Relaxed point defects in Tl2ZnGeTe4 (I-42m)

Each is one defect in a periodic cell, named by the atoms that it adds and removes. Nearby atoms may have rearranged, and its site needn't be the most stable one. Unless it was free, the lattice is the bulk crystal's, which may come from another functional.

One Te vacancy (Ge8Te31Tl16Zn8), relaxed in r2SCAN+rVV10:
63
Lattice="0 0 13.6508 8.4465 -8.4465 -6.8254 8.4465 8.4465 6.8254" pbc="T T T"
Zn 4.241 -4.235 -3.39
Te 7.043 -6.997 -1.781
Te 5.653 -2.785 -1.634
Tl 8.362 -4.363 -0.03
Ge 4.223 -4.224 0.023
Zn 8.429 -0.023 0.01
Tl 12.559 -0.009 0.053
Te 5.642 -5.641 1.707
Te 11.248 -2.785 1.679
Te 6.993 -1.433 1.781
Te 9.859 1.419 1.756
Ge 0.385 0.385 3.259
Zn 4.212 -4.206 3.435
Tl 8.517 -4.178 3.363
Tl 4.215 -0.022 3.394
Ge 8.44 -0.002 3.427
Tl 12.766 0.034 3.45
Tl 8.475 4.232 3.435
Te 1.449 -1.404 5.044
Te 9.876 -1.429 5.082
Te 6.982 1.404 5.076
Te 5.662 -2.794 5.191
Te 2.819 2.819 5.169
Te 11.25 2.785 5.191
Te 5.669 5.669 5.183
Zn 7.741 7.741 6.42
Ge 4.223 -4.223 6.849
Tl 8.456 -4.146 6.8
Tl 4.084 -0.084 6.795
Zn -0.001 -0.001 6.759
Zn 8.424 -0.017 6.836
Tl 12.758 0.042 6.836
Tl 8.437 4.113 6.878
Ge 4.234 4.234 6.856
Te 2.805 -2.805 8.532
Te 11.257 -2.777 8.483
Te 5.662 2.801 8.504
Te 11.23 5.659 8.492
Te 7.013 -1.454 8.607
Te 9.866 1.413 8.581
Te 1.45 1.45 8.552
Te 7.115 7.115 8.802
Tl 8.424 -4.231 10.219
Ge 0.028 0.028 10.194
Tl 4.269 0.071 10.189
Ge 8.445 -0.007 10.252
Tl 12.679 0.029 10.261
Zn 4.24 4.24 10.265
Tl 8.48 4.319 10.275
Te 9.85 -1.464 11.902
Te 7.018 1.43 11.908
Te 15.454 1.413 11.871
Te 2.799 2.799 12.022
Te 11.231 2.803 12.016
Te 5.672 5.672 12.009
Tl 4.3 0.009 13.625
Ge 4.24 4.24 13.653
Tl 8.488 4.312 13.661
Te 5.67 2.811 15.308
Te 14.106 2.783 15.317
Te 7.029 7.029 15.402
Zn 4.231 4.231 17.047
Te 9.86 7.007 18.696
